Orthorhombic NaZnHF2 from first principles

NaZnHF2 was built from NaZnHCl2 (Pmmm; itself a randomly generated crystal) by replacing Cl by F.

The geometry is from PBEsol (Quantum ESPRESSO, 45 Ry cutoff) under symmetry constraints. Single-point runs followed with the hybrid HSE06@PBE (GPAW) and PBEsol+D3(BJ)+U (VASP; U = 7.5 eV on Zn d). Values from the machine-learned potential SevenNet-0 follow a separate relaxation.

Computing times, on virtual CPUs of a shared server
Method | k-points | One run
PBEsol (Quantum ESPRESSO) | 9×9×5 | 1.9 min on 1 CPU
PBEsol+D3(BJ)+U (VASP) | 9×9×5 | not given
mBJ (VASP) | 9×9×5 | not given
HSE06@PBE (GPAW) | 5×5×3 | not given
SevenNet-0 | n/a | under 1 s on 1 CPU
One run is the wall time to compute the 5-atom cell from scratch, at fixed geometry with those k-points, plus any analysis of its bands, orbitals and charges, which differs between methods.

A machine-learned potential finds that this structure, once disturbed, distorts and gains at least 44 meV per atom. The HSE06@PBE k-mesh misses a band edge, which was reached by a step of 0.36 eV along the PBEsol bands.

Band gap (eV): PBEsol gives 2.65, HSE06@PBE gives 4.53, PBEsol+D3(BJ)+U gives 3.46
Formation energy (eV/atom): PBEsol gives −1.656, SevenNet-0 gives −1.569
Volume per atom (Å³): PBEsol gives 10.99, SevenNet-0 gives 11.44

In PBEsol the gap is indirect; the conduction edge is mainly Zn s.

At 0 K, SevenNet-0 finds it unstable against strain.

data_NaZnHF2
_symmetry_space_group_name_H-M 'Pmmm'
_symmetry_Int_Tables_number 47
_cell_length_a 2.969
_cell_length_b 3.229
_cell_length_c 5.733
_cell_angle_alpha 90
_cell_angle_beta 90
_cell_angle_gamma 90
loop_
_atom_site_label
_atom_site_fract_x
_atom_site_fract_y
_atom_site_fract_z
H1 0.5 0 0
Na1 0.5 0 0.5
F1 0 0.5 0.2741
Zn1 0.5 0.5 0